Relaxed point defects in S2In2Se (Cm)

Each is one defect in a periodic cell, named by the atoms that it adds and removes. Nearby atoms may have rearranged, and its site needn't be the most stable one. Unless it was free, the lattice is the bulk crystal's, which may come from another functional.

S in place of one In atom (In31S33Se16, charge +1), loosely relaxed in r2SCAN+rVV10:
80
Lattice="6.7851 -7.7606 0.0187 6.7851 7.7606 0.0187 -0.0142 0 18.5033" pbc="T T T"
In 5.633 -5.832 1.009
In 9.035 -3.91 1.018
In 2.223 -0.007 1.045
In 9.034 3.906 1.019
In 5.636 5.823 1.012
In 5.65 -1.968 1.06
In 9.009 -0.004 1.071
In 5.649 1.958 1.065
S 5.619 -5.871 3.422
S 9.075 -3.936 3.438
S 2.252 -0.001 3.444
S 9.073 3.934 3.439
S 5.618 5.869 3.424
S 5.67 -1.983 3.455
S 9.009 0 3.491
S 5.67 1.984 3.459
In 7.904 -5.89 4.916
In 4.587 -3.895 4.917
In 7.865 -2.005 4.9
In 7.864 2.004 4.905
In 4.586 3.896 4.924
In 7.901 5.889 4.916
In 11.284 0 5.109
S 4.54 0 5.513
Se 6.819 -3.945 6.376
Se 10.085 -2.001 6.393
Se 0.006 0 6.404
Se 10.088 2.002 6.392
Se 6.819 3.946 6.38
Se 3.502 -1.799 6.482
Se 6.607 -0.002 6.485
Se 3.501 1.799 6.485
S 5.644 -5.822 9.377
S 9.052 -3.904 9.385
S 5.658 -1.946 9.405
S 2.265 -0.001 9.404
S 9.026 -0.002 9.371
S 5.658 1.944 9.406
S 9.052 3.903 9.388
S 5.643 5.819 9.375
In 7.857 -5.823 10.562
In 4.479 -3.886 10.558
In 7.884 -1.951 10.558
In 4.489 -0.001 10.576
In 11.253 -0.002 10.551
In 7.884 1.948 10.558
In 4.477 3.884 10.558
In 7.856 5.821 10.562
Se 7.151 -3.885 12.477
Se 3.749 -1.945 12.481
Se 10.525 -1.934 12.48
Se 0.35 0 12.473
Se 7.143 -0.001 12.479
Se 3.749 1.943 12.48
Se 10.528 1.932 12.478
Se 7.151 3.882 12.477
In 5.723 -5.827 14.342
In 2.335 -0.002 14.345
In 5.725 5.824 14.341
In 9.116 -3.884 14.361
In 5.723 -1.941 14.353
In 9.11 -0.001 14.358
In 5.723 1.935 14.351
In 9.116 3.878 14.362
S 7.965 -5.823 15.545
S 4.575 -3.889 15.534
S 7.964 -1.942 15.545
S 4.577 -0.002 15.543
S 11.354 -0.002 15.55
S 7.962 1.939 15.547
S 4.575 3.886 15.532
S 7.966 5.817 15.544
S 6.771 -3.896 18.435
S 3.391 -1.923 18.444
S 13.548 -0.004 18.44
S 6.77 3.886 18.437
S 10.142 -1.936 18.475
S 6.755 -0.003 18.483
S 3.389 1.913 18.45
S 10.138 1.931 18.475

Se in place of one In atom (In31S32Se17, charge +1), loosely relaxed in r2SCAN+rVV10:
80
Lattice="6.7851 -7.7606 0.0187 6.7851 7.7606 0.0187 -0.0142 0 18.5033" pbc="T T T"
In 5.632 -5.828 1.018
In 9.029 -3.898 1.029
In 5.644 -1.958 1.043
In 2.228 -0.001 1.034
In 5.642 1.951 1.047
In 9.029 3.894 1.03
In 5.632 5.822 1.021
In 9.015 -0.005 1.066
S 5.625 -5.861 3.43
S 9.073 -3.927 3.447
S 5.692 -2.014 3.441
S 2.203 -0.002 3.439
S 5.694 2.013 3.445
S 9.072 3.924 3.447
S 5.626 5.859 3.432
S 9.022 -0.001 3.483
In 4.575 -3.907 4.948
In 7.891 -1.994 4.931
In 7.891 1.991 4.937
In 7.895 -5.864 4.956
In 4.575 3.906 4.951
In 7.894 5.861 4.959
In 11.296 0 5.092
Se 4.536 -0.001 5.284
Se 6.809 -3.921 6.393
Se 10.107 -1.982 6.403
Se 3.462 -1.858 6.45
Se 0.003 -0.001 6.41
Se 3.461 1.855 6.45
Se 10.109 1.981 6.404
Se 6.808 3.919 6.397
Se 6.674 -0.002 6.45
S 5.643 -5.822 9.381
S 9.05 -3.901 9.393
S 5.653 -1.944 9.4
S 2.263 -0.002 9.401
S 9.026 -0.002 9.385
S 5.654 1.94 9.4
S 9.05 3.899 9.394
S 5.642 5.819 9.379
In 7.857 -5.824 10.563
In 4.479 -3.885 10.559
In 7.875 -1.951 10.562
In 4.485 -0.001 10.572
In 11.255 -0.002 10.559
In 7.877 1.947 10.563
In 4.479 3.881 10.558
In 7.855 5.821 10.564
Se 7.15 -3.884 12.482
Se 3.746 -1.944 12.482
Se 10.526 -1.937 12.486
Se 0.353 -0.001 12.475
Se 7.143 -0.001 12.486
Se 3.747 1.942 12.482
Se 10.528 1.934 12.485
Se 7.152 3.881 12.482
In 5.725 -5.827 14.346
In 2.336 -0.001 14.346
In 5.726 5.824 14.344
In 9.118 -3.883 14.363
In 5.725 -1.94 14.352
In 9.112 0 14.362
In 5.725 1.936 14.351
In 9.118 3.879 14.364
S 7.966 -5.822 15.547
S 4.577 -3.887 15.536
S 7.965 -1.942 15.548
S 4.578 -0.002 15.544
S 7.964 1.94 15.55
S 4.578 3.884 15.536
S 7.966 5.818 15.547
S 11.357 -0.002 15.554
S 6.769 -3.894 18.438
S 3.381 -1.929 18.446
S 13.546 -0.004 18.449
S 3.38 1.926 18.445
S 6.768 3.887 18.441
S 10.143 -1.938 18.47
S 6.759 -0.001 18.472
S 10.14 1.931 18.472

In in place of one S atom (In33S31Se16, charge +1), loosely relaxed in r2SCAN+rVV10:
80
Lattice="6.7851 -7.7606 0.0187 6.7851 7.7606 0.0187 -0.0142 0 18.5033" pbc="T T T"
In 5.604 -5.886 0.849
In 2.133 0.003 0.83
In 8.994 0.002 0.914
In 5.612 5.893 0.868
In 9.028 -3.908 1.046
In 5.568 -1.937 0.992
In 5.564 1.941 0.993
In 9.023 3.912 1.053
S 5.822 -5.967 3.284
S 9.033 -0.001 3.331
S 5.848 5.985 3.302
S 5.604 -1.898 3.427
In 1.197 0.037 3.431
S 5.603 1.903 3.43
S 9.071 -4.017 3.457
S 9.066 4.02 3.464
In 4.554 -3.86 4.902
In 8.001 -1.992 4.884
In 11.287 0.002 4.877
In 8.004 1.987 4.89
In 4.551 3.859 4.91
In 4.765 0.004 5.245
In 7.948 -5.925 5.771
In 7.934 5.909 5.758
Se 10.236 -1.97 6.288
Se 10.241 1.973 6.292
Se 6.755 -3.768 6.421
Se 7.036 -0.003 6.404
Se 6.752 3.755 6.428
Se 3.572 -1.935 6.534
Se 3.583 1.939 6.551
Se 13.23 -0.008 6.843
S 5.635 -5.796 9.414
S 9.029 -3.887 9.403
S 5.637 -1.931 9.416
S 2.239 -0.002 9.427
S 9.048 -0.002 9.39
S 5.643 1.929 9.416
S 9.03 3.888 9.405
S 5.628 5.789 9.416
In 7.85 -5.81 10.595
In 4.461 -3.87 10.578
In 7.867 -1.935 10.565
In 4.474 0.001 10.589
In 11.258 -0.001 10.574
In 7.872 1.932 10.566
In 4.458 3.862 10.579
In 7.846 5.808 10.594
Se 7.119 -3.881 12.49
Se 3.709 -1.934 12.489
Se 10.491 -1.938 12.483
Se 0.312 0 12.485
Se 7.102 -0.003 12.476
Se 3.708 1.935 12.496
Se 10.491 1.939 12.483
Se 7.122 3.876 12.489
In 5.689 -5.828 14.337
In 2.3 -0.003 14.347
In 9.067 -0.002 14.338
In 5.69 5.828 14.338
In 9.086 -3.873 14.372
In 5.678 -1.94 14.368
In 5.679 1.94 14.368
In 9.086 3.871 14.373
S 7.931 -5.817 15.544
S 4.548 -3.896 15.539
S 7.92 -1.937 15.546
S 11.295 0.001 15.532
S 7.919 1.935 15.545
S 4.549 3.897 15.537
S 7.931 5.814 15.546
S 4.536 0 15.553
S 13.427 0 18.114
S 3.358 -1.973 18.334
S 3.359 1.976 18.325
S 10.099 -1.966 18.396
S 6.699 0.004 18.416
S 10.087 1.975 18.389
S 6.755 -3.862 18.459
S 6.753 3.868 18.466

In in place of one S atom (In33S31Se16, charge +3), loosely relaxed in r2SCAN+rVV10:
80
Lattice="6.7851 -7.7606 0.0187 6.7851 7.7606 0.0187 -0.0142 0 18.5033" pbc="T T T"
In 5.502 -5.837 0.591
In 5.501 5.838 0.59
In 8.915 0 0.807
In 2.104 -0.001 0.871
In 5.545 -1.943 1.044
In 5.542 1.944 1.044
In 8.913 -3.913 1.109
In 8.914 3.917 1.107
S 5.607 -5.917 3.058
S 5.607 5.917 3.058
In 0.639 0 3.21
S 8.837 0.001 3.254
S 5.646 -1.943 3.491
S 5.646 1.944 3.491
S 9.05 -4.034 3.559
S 9.05 4.035 3.558
In 11.061 -0.001 4.518
In 4.696 -3.876 4.979
In 8.061 -1.974 5.015
In 8.061 1.975 5.015
In 4.697 3.877 4.981
In 4.901 0.001 5.243
In 8.288 -5.518 5.728
In 8.288 5.517 5.729
Se 0.187 0 5.816
Se 10.417 -1.881 6.257
Se 10.418 1.881 6.257
Se 7.132 0.001 6.504
Se 6.816 -3.715 6.602
Se 3.784 -1.931 6.642
Se 3.785 1.932 6.642
Se 6.816 3.714 6.604
S 5.647 -5.827 9.401
S 9.042 -3.879 9.431
S 2.227 0 9.443
S 9.056 0 9.424
S 9.042 3.88 9.432
S 5.648 5.827 9.396
S 5.653 -1.927 9.463
S 5.651 1.928 9.466
In 7.839 -5.805 10.622
In 4.476 -3.886 10.597
In 7.885 -1.929 10.621
In 4.453 0 10.638
In 11.264 -0.002 10.606
In 7.886 1.929 10.622
In 4.476 3.889 10.598
In 7.838 5.805 10.622
Se 7.12 -3.895 12.519
Se 3.712 -1.943 12.521
Se 10.494 -1.949 12.508
Se 0.311 0 12.528
Se 7.115 0 12.508
Se 3.716 1.943 12.519
Se 10.496 1.949 12.507
Se 7.12 3.897 12.518
In 5.685 -5.817 14.361
In 9.075 -3.868 14.406
In 5.643 -1.933 14.408
In 2.275 0.002 14.396
In 9.049 0.002 14.368
In 5.644 1.934 14.408
In 9.074 3.867 14.405
In 5.684 5.816 14.361
S 7.916 -5.802 15.595
S 4.529 -3.898 15.593
S 7.889 -1.93 15.564
S 4.498 0.001 15.61
S 11.279 0 15.56
S 7.888 1.931 15.568
S 4.529 3.897 15.594
S 7.917 5.804 15.593
S 13.466 0 18.082
S 9.941 -2.019 18.325
S 9.941 2.02 18.326
S 6.721 -3.804 18.399
S 6.585 0.001 18.411
S 6.721 3.804 18.4
S 3.291 -1.964 18.454
S 3.288 1.966 18.457

In in place of one S atom (In33S31Se16, charge -1), relaxed in r2SCAN+rVV10:
80
Lattice="6.7851 -7.7606 0.0187 6.7851 7.7606 0.0187 -0.0142 0 18.5033" pbc="T T T"
S 6.772 -3.628 0.045
S 3.239 -1.588 0.143
S 10.542 2.033 0.129
In 5.865 5.937 0.843
In 9.081 -3.641 1.043
In 5.574 -1.716 1.126
In 9.168 0.167 1.056
In 5.689 2.04 1.089
In 9.228 3.987 1.091
In 6.162 -5.791 1.205
In 1.912 0.491 1.207
S 5.73 5.942 3.292
S 9.057 -3.83 3.451
S 5.649 -1.856 3.534
S 9.069 0.072 3.464
S 5.673 1.985 3.49
S 9.114 3.931 3.504
S 5.673 -5.695 3.59
S 2.323 0.092 3.572
In 7.941 -1.908 5.011
In 11.348 0.068 5.01
In 4.545 3.927 4.954
In 7.928 5.873 4.983
In 7.955 1.992 5.052
In 7.904 -5.824 5.163
In 4.54 -3.822 5.173
In 4.55 0.045 5.167
Se 10.216 -1.896 6.369
Se 6.782 3.937 6.382
Se 6.831 -3.804 6.499
Se 3.347 -1.894 6.495
Se 6.841 0.036 6.463
Se 3.415 2.043 6.465
Se 10.179 1.951 6.491
Se 6.759 7.728 6.473
S 5.661 -5.919 9.323
S 9.07 -0.049 9.346
S 5.664 5.753 9.306
S 9.039 -3.917 9.422
S 5.587 -2.026 9.391
S 2.281 -0.05 9.404
S 5.598 1.889 9.367
S 9.069 3.801 9.439
In 7.848 -1.959 10.448
In 7.873 -5.881 10.515
In 11.321 -0.091 10.527
In 7.846 1.846 10.469
In 4.532 3.855 10.543
In 7.881 5.753 10.497
In 4.554 -4.019 10.605
In 4.513 -0.068 10.63
Se 10.319 -2.072 12.425
Se 6.907 -0.143 12.394
Se 6.889 3.733 12.429
Se 6.888 7.6 12.418
Se 6.874 -4.079 12.471
Se 10.336 1.809 12.473
Se 3.502 -2.06 12.558
Se 3.498 1.775 12.551
In 5.671 5.681 14.1
In 5.68 -5.857 14.218
In 2.384 -0.109 14.21
In 8.994 -0.108 14.246
In 9.153 3.706 14.239
In 9.119 -3.976 14.309
In 5.67 -2.042 14.368
In 5.682 1.887 14.368
S 7.933 -2.06 15.527
S 11.406 -0.099 15.461
S 7.956 1.865 15.523
S 4.613 3.864 15.536
S 7.922 5.73 15.453
S 7.87 -6.072 15.626
S 4.567 -3.993 15.558
S 4.579 -0.076 15.558
In 6.702 7.431 17.047
S 10.23 -1.787 18.438
S 6.848 0.113 18.51
S 3.433 2.134 18.499
S 6.974 3.809 18.472

In in place of one S atom (In33S31Se16, charge -3), loosely relaxed in r2SCAN+rVV10:
80
Lattice="6.7851 -7.7606 0.0187 6.7851 7.7606 0.0187 -0.0142 0 18.5033" pbc="T T T"
In 2.211 0.001 0.8
In 5.699 -6.013 0.858
In 5.698 6.013 0.856
In 9.042 -3.926 1.05
In 9.035 0 1.036
In 9.042 3.929 1.05
In 5.729 -1.977 1.092
In 5.729 1.977 1.093
S 5.622 -5.781 3.349
S 2.296 0.003 3.294
S 5.623 5.79 3.348
S 9.059 -3.868 3.462
S 5.672 -1.927 3.497
S 9.019 0.003 3.457
S 5.671 1.935 3.498
S 9.059 3.875 3.462
In 7.908 -5.836 4.875
In 11.356 0.004 4.901
In 7.907 5.842 4.875
In 4.545 -3.89 5.032
In 4.506 0.005 5.014
In 4.544 3.899 5.033
In 7.921 -1.936 5.069
In 7.922 1.944 5.069
Se 0.022 0.004 6.304
Se 6.81 -3.923 6.407
Se 3.349 -1.942 6.369
Se 10.201 -1.893 6.408
Se 10.201 1.903 6.408
Se 3.349 1.951 6.37
Se 6.81 3.93 6.407
Se 6.765 0.004 6.454
S 5.709 -5.86 9.393
S 5.62 -1.965 9.423
S 9.081 0 9.441
S 5.62 1.965 9.422
S 5.708 5.859 9.393
S 9.09 -3.848 9.497
S 2.312 0 9.475
S 9.091 3.848 9.497
In 7.924 -5.812 10.6
In 7.854 -1.915 10.558
In 11.337 -0.001 10.635
In 7.854 1.915 10.558
In 7.924 5.811 10.6
In 4.583 -3.944 10.659
In 4.556 0 10.708
In 4.582 3.942 10.659
Se 6.905 -3.894 12.496
Se 10.396 -1.938 12.539
Se 0.141 -0.002 12.512
Se 6.94 -0.001 12.464
Se 10.395 1.937 12.54
Se 6.905 3.89 12.496
Se 3.519 -1.918 12.602
Se 3.519 1.915 12.603
In 5.7 -5.818 14.321
In 2.365 -0.002 14.299
In 5.701 5.817 14.321
In 9.127 -3.871 14.371
In 5.69 -1.973 14.426
In 9.087 -0.001 14.364
In 5.69 1.972 14.426
In 9.128 3.869 14.371
S 7.923 -5.887 15.628
S 4.602 -3.927 15.61
S 7.945 -1.961 15.586
S 4.587 -0.001 15.597
S 7.945 1.96 15.585
S 4.602 3.926 15.61
S 7.924 5.883 15.628
S 11.465 0 15.667
In 0.099 -0.002 17.498
S 6.805 -3.852 18.487
S 3.542 -2.021 18.46
S 10.057 -1.97 18.477
S 6.759 0 18.497
S 3.541 2.023 18.462
S 10.057 1.972 18.478
S 6.804 3.852 18.487

In in place of one S atom (In33S31Se16, charge +2, atomic moments summing to 0.6 μB), loosely relaxed in r2SCAN+rVV10:
80
Lattice="6.7851 -7.7606 0.0187 6.7851 7.7606 0.0187 -0.0142 0 18.5033" pbc="T T T"
In 5.585 -5.858 0.773
In 5.601 5.874 0.819
In 2.153 0.008 0.876
In 8.992 0.005 0.894
In 5.587 -1.935 1
In 5.58 1.939 0.998
In 9.005 -3.904 1.082
In 8.996 3.915 1.089
S 5.711 -5.932 3.225
S 8.969 -0.005 3.323
S 5.797 5.982 3.266
S 5.615 -1.924 3.441
In 0.951 0.103 3.407
S 5.616 1.929 3.442
S 9.042 -4.022 3.51
S 9.035 4.02 3.521
In 11.194 -0.001 4.796
In 4.57 -3.868 4.942
In 7.994 -1.983 4.94
In 4.563 3.859 4.949
In 8.002 1.959 4.952
In 4.789 0.004 5.174
In 8.024 5.684 5.695
In 8.047 -5.737 5.751
Se 10.265 -1.955 6.305
Se 10.273 1.949 6.312
Se 7.016 -0.014 6.438
Se 6.734 -3.73 6.507
Se 3.605 -1.913 6.53
Se 13.393 -0.033 6.511
Se 6.729 3.697 6.515
Se 3.633 1.914 6.567
S 5.647 -5.824 9.39
S 9.036 -3.885 9.404
S 5.64 -1.932 9.415
S 2.234 -0.001 9.416
S 9.046 -0.003 9.398
S 5.645 1.925 9.423
S 9.037 3.882 9.402
S 5.644 5.814 9.39
In 7.85 -5.811 10.597
In 4.471 -3.883 10.567
In 7.868 -1.936 10.574
In 4.46 -0.004 10.591
In 11.26 -0.004 10.581
In 7.874 1.933 10.577
In 4.469 3.877 10.57
In 7.849 5.807 10.594
Se 7.122 -3.88 12.488
Se 10.509 -1.951 12.482
Se 3.712 -1.937 12.491
Se 0.319 -0.002 12.484
Se 7.117 -0.005 12.486
Se 3.713 1.937 12.492
Se 10.511 1.952 12.479
Se 7.124 3.875 12.487
In 5.696 -5.821 14.34
In 2.304 -0.001 14.349
In 5.694 5.825 14.344
In 9.092 -3.876 14.37
In 5.681 -1.936 14.366
In 9.067 0 14.351
In 5.68 1.939 14.365
In 9.092 3.873 14.369
S 7.934 -5.815 15.549
S 4.551 -3.889 15.547
S 7.926 -1.939 15.545
S 11.3 0.004 15.538
S 7.922 1.938 15.545
S 4.551 3.893 15.546
S 7.935 5.812 15.548
S 4.537 0.001 15.562
S 13.468 -0.001 18.144
S 6.766 -3.843 18.437
S 3.345 -1.964 18.399
S 10.078 -1.983 18.399
S 6.692 0.004 18.409
S 3.345 1.975 18.384
S 10.052 2 18.382
S 6.758 3.857 18.45

In in place of one Se atom (In33S32Se15, charge +1), loosely relaxed in r2SCAN+rVV10:
80
Lattice="6.7851 -7.7606 0.0187 6.7851 7.7606 0.0187 -0.0142 0 18.5033" pbc="T T T"
S 6.827 0.047 0.028
In 2.303 0.064 1.022
In 9.081 3.929 1.024
In 5.69 5.869 0.972
In 5.697 -5.768 1.114
In 9.078 -3.814 1.068
In 5.684 -1.886 1.121
In 9.092 0.052 1.074
In 5.702 2.007 1.094
S 2.351 0.133 3.437
S 9.129 3.899 3.444
S 5.7 5.888 3.402
S 5.76 -5.792 3.531
S 9.073 -3.783 3.482
S 5.687 -1.866 3.537
S 9.099 0.045 3.489
S 5.755 2.064 3.517
In 8.008 5.895 4.766
In 11.34 0.049 5.044
In 4.535 3.989 4.985
In 8.024 -5.707 5.137
In 4.629 -3.857 5.062
In 7.977 -1.849 5.114
In 4.6 0.12 5.064
In 8.025 1.985 5.089
Se 3.384 -1.893 6.368
Se 0.095 -0.036 6.383
Se 3.5 2.066 6.446
Se 6.882 4.064 6.443
Se 6.844 -3.79 6.496
Se 10.262 -1.873 6.488
Se 6.816 0.101 6.476
Se 10.252 1.985 6.465
In 8.007 5.788 8.385
S 2.394 0.119 9.108
S 5.682 -5.767 9.156
S 8.829 -0.075 9.338
S 5.627 -1.909 9.446
S 5.576 1.959 9.44
S 9.104 3.745 9.451
S 8.961 -4.036 9.551
S 5.837 5.918 9.964
In 11.12 0.181 10.127
In 4.573 -3.92 10.491
In 4.418 -0.037 10.624
In 7.791 1.889 10.625
In 7.783 -6.081 10.668
In 7.876 -2.058 10.692
In 4.402 3.761 10.761
In 7.06 6.989 12.104
Se 10.393 1.541 12.385
Se 6.479 -3.949 12.475
Se 10.028 -2.178 12.531
Se 2.932 -1.762 12.491
Se 6.786 -0.213 12.523
Se 3.507 1.824 12.551
Se 6.965 3.533 12.565
In 9.091 -0.077 14.343
In 5.517 -5.781 14.351
In 9.195 -3.928 14.395
In 5.769 -1.998 14.353
In 5.752 1.938 14.359
In 8.927 3.941 14.447
In 5.73 5.889 14.373
In 2.509 -0.142 14.621
S 7.9 -5.915 15.345
S 4.434 -3.835 15.525
S 7.986 -2.037 15.593
S 11.323 0.015 15.622
S 8.019 1.853 15.595
S 4.641 3.898 15.582
S 4.746 -0.029 15.668
S 7.943 5.818 15.801
S 6.819 3.906 18.447
S 6.82 -7.677 18.47
S 6.796 -3.826 18.509
S 3.447 -1.881 18.481
S 10.194 -1.884 18.458
S 3.442 2.012 18.473
S 10.24 1.983 18.502

In in place of one Se atom (In33S32Se15, charge +3), relaxed in r2SCAN+rVV10:
80
Lattice="6.7851 -7.7606 0.0187 6.7851 7.7606 0.0187 -0.0142 0 18.5033" pbc="T T T"
In 9.015 0.009 0.937
In 5.651 -5.831 1.012
In 9.027 -3.859 0.964
In 2.215 0.009 0.995
In 9.029 3.879 0.958
In 5.651 5.854 1.011
In 5.626 -1.926 1.115
In 5.626 1.946 1.113
S 9.138 -3.712 3.39
S 2.208 0.012 3.437
S 8.897 0.008 3.368
S 9.137 3.736 3.384
S 5.711 -5.858 3.459
S 5.64 -1.947 3.536
S 5.642 1.969 3.534
S 5.708 5.88 3.458
In 8.051 -5.603 4.695
In 11.084 0.012 4.68
In 8.049 5.627 4.692
In 4.543 -3.841 5.133
In 7.912 -1.916 5.116
In 4.563 0.01 5.079
In 7.915 1.937 5.103
In 4.544 3.861 5.132
Se 6.843 -3.979 6.413
Se 3.264 -1.888 6.395
Se 10.276 -1.838 6.395
Se 3.264 1.907 6.395
Se 10.273 1.858 6.394
Se 6.846 3.996 6.409
Se 6.786 0.013 6.505
In 6.759 7.733 7.457
S 5.635 -1.98 9.349
S 5.716 -5.914 9.403
S 9.043 -3.898 9.391
S 2.182 -0.018 9.378
S 9.068 -0.022 9.429
S 5.636 1.946 9.353
S 9.041 3.861 9.384
S 5.718 5.88 9.41
In 4.465 -3.894 10.547
In 7.855 -1.962 10.539
In 4.489 -0.018 10.519
In 7.86 1.919 10.538
In 4.467 3.857 10.553
In 7.919 -5.807 10.685
In 11.252 -0.018 10.686
In 7.927 5.765 10.687
Se 3.678 -1.936 12.417
Se 3.69 1.894 12.42
Se 7.126 -3.843 12.493
Se 10.568 -2.005 12.48
Se 0.34 -0.016 12.5
Se 7.137 -0.031 12.501
Se 10.565 1.964 12.47
Se 7.127 3.791 12.489
In 5.705 -1.941 14.33
In 5.698 1.905 14.337
In 5.697 -5.829 14.376
In 9.085 -3.892 14.386
In 2.307 -0.014 14.366
In 9.053 -0.021 14.422
In 9.087 3.857 14.382
In 5.69 5.79 14.388
S 4.55 -3.868 15.525
S 4.553 -0.022 15.534
S 11.315 -0.015 15.543
S 4.546 3.83 15.535
S 7.935 -5.829 15.565
S 7.929 -1.967 15.582
S 7.929 1.93 15.574
S 7.936 5.795 15.556
S 6.766 -7.748 18.397
S 10.186 -1.926 18.421
S 10.187 1.943 18.419
S 6.734 -3.85 18.477
S 3.388 -1.917 18.462
S 6.707 0.009 18.476
S 3.385 1.938 18.465
S 6.732 3.87 18.476

In in place of one Se atom (In33S32Se15, charge -1), loosely relaxed in r2SCAN+rVV10:
80
Lattice="6.7851 -7.7606 0.0187 6.7851 7.7606 0.0187 -0.0142 0 18.5033" pbc="T T T"
In 5.64 -5.821 1.029
In 9.023 -3.885 1.035
In 5.645 -1.946 1.013
In 2.245 -0.002 1.013
In 9.047 -0.002 1.049
In 5.646 1.94 1.013
In 9.023 3.882 1.034
In 5.639 5.817 1.029
S 5.665 -5.825 3.432
S 9.045 -3.88 3.437
S 5.668 -1.946 3.418
S 2.256 -0.003 3.413
S 9.054 -0.003 3.448
S 5.667 1.941 3.418
S 9.045 3.875 3.436
S 5.665 5.82 3.431
In 7.935 -5.82 5.037
In 4.542 -3.886 5.008
In 7.932 -1.943 5.041
In 4.53 -0.003 4.993
In 11.319 -0.004 5.039
In 7.932 1.937 5.04
In 4.542 3.88 5.009
In 7.936 5.814 5.036
Se 6.786 -3.884 6.414
Se 3.409 -1.946 6.387
Se 10.186 -1.947 6.423
Se 0.002 -0.004 6.385
Se 6.766 -0.003 6.396
Se 3.409 1.94 6.386
Se 10.186 1.941 6.421
Se 6.787 3.878 6.414
S 2.332 0.002 9.214
S 8.888 0 9.316
S 5.655 -5.853 9.4
S 9.084 -3.891 9.431
S 9.087 3.889 9.428
S 5.653 5.838 9.395
S 5.683 -1.964 9.457
S 5.683 1.955 9.454
In 11.105 -0.008 10.354
In 4.473 -0.003 10.502
In 7.996 -5.853 10.563
In 4.544 -3.918 10.611
In 4.541 3.908 10.611
In 7.996 5.85 10.555
In 7.923 -1.96 10.673
In 7.921 1.959 10.67
Se 10.233 -1.923 12.429
In 0.113 -0.012 12.448
Se 10.237 1.94 12.435
Se 6.901 -3.812 12.498
Se 3.56 -1.852 12.521
Se 3.562 1.879 12.516
Se 6.906 3.808 12.498
Se 6.971 0.003 12.559
In 5.665 -5.859 14.318
In 9.093 -3.9 14.305
In 5.787 -1.98 14.287
In 5.787 1.983 14.289
In 9.093 3.888 14.311
In 5.666 5.86 14.323
In 9.066 -0.004 14.405
In 2.617 -0.007 14.554
S 8.032 -5.877 15.532
S 4.567 -3.903 15.504
S 4.565 3.906 15.505
S 8.034 5.865 15.538
S 8.001 -1.996 15.593
S 4.817 0.002 15.645
S 11.274 0.002 15.638
S 8.001 1.986 15.597
S 6.766 -3.891 18.418
S 3.378 -1.943 18.422
S 6.792 -0.003 18.447
S 3.378 1.939 18.422
S 6.765 3.887 18.418
S 10.162 -1.948 18.456
S 13.551 -0.002 18.452
S 10.163 1.944 18.457

In in place of one Se atom (In33S32Se15, charge -3), relaxed in r2SCAN+rVV10:
80
Lattice="6.7851 -7.7606 0.0187 6.7851 7.7606 0.0187 -0.0142 0 18.5033" pbc="T T T"
In 5.612 -5.819 0.96
In 9.01 -3.894 0.963
In 5.619 -1.939 0.979
In 2.222 -0.003 0.96
In 9.01 -0.002 0.963
In 5.619 1.929 0.978
In 9.009 3.889 0.964
In 5.612 5.81 0.96
S 5.682 -5.821 3.369
S 9.073 -3.884 3.375
S 5.683 -1.933 3.388
S 2.287 0 3.371
S 9.067 0 3.372
S 5.683 1.931 3.386
S 9.073 3.884 3.376
S 5.681 5.82 3.369
In 7.966 -5.817 4.984
In 4.571 -3.881 4.974
In 7.96 -1.938 4.988
In 4.579 0.001 4.999
In 11.351 0.001 4.985
In 7.96 1.938 4.987
In 4.571 3.881 4.974
In 7.967 5.818 4.984
Se 0.033 -0.001 6.34
Se 6.821 -3.881 6.365
Se 3.43 -1.945 6.359
Se 10.211 -1.938 6.367
Se 6.833 0 6.384
Se 3.429 1.946 6.359
Se 10.21 1.939 6.368
Se 6.822 3.882 6.364
S 5.643 -5.722 9.328
S 2.359 0.004 9.283
S 5.638 5.72 9.325
S 9.106 -3.864 9.428
S 9.11 3.862 9.428
S 5.777 -1.903 9.466
S 9.155 0.003 9.543
S 5.776 1.895 9.459
In 7.939 -5.817 10.532
In 7.938 5.814 10.526
In 4.566 -3.835 10.627
In 4.522 -0.002 10.625
In 11.477 -0.001 10.602
In 4.566 3.828 10.62
In 7.999 -1.95 10.748
In 7.995 1.95 10.747
Se 3.602 2.001 12.45
Se 6.888 -3.893 12.549
Se 3.612 -2.003 12.458
In 0.13 -0.026 12.491
Se 6.889 3.863 12.549
Se 10.164 -2.006 12.6
Se 6.898 -0.004 12.56
Se 10.177 2.002 12.613
In 5.695 -1.957 14.295
In 5.696 1.958 14.293
In 5.696 -5.814 14.44
In 9.065 -3.864 14.382
In 9.094 -0.003 14.357
In 9.064 3.858 14.388
In 5.7 5.817 14.44
In 2.189 -0.004 14.481
S 4.527 0.003 15.52
S 4.54 -3.864 15.61
S 7.923 -1.922 15.613
S 7.923 1.911 15.616
S 4.538 3.867 15.606
S 11.289 0.004 15.707
S 7.975 -5.722 15.755
S 7.981 5.716 15.762
S 6.741 -3.875 18.392
S 3.366 -1.931 18.378
S 10.137 -1.947 18.392
S 6.747 -0.005 18.384
S 13.529 -0.004 18.408
S 3.366 1.925 18.376
S 10.137 1.944 18.392
S 6.741 3.867 18.392
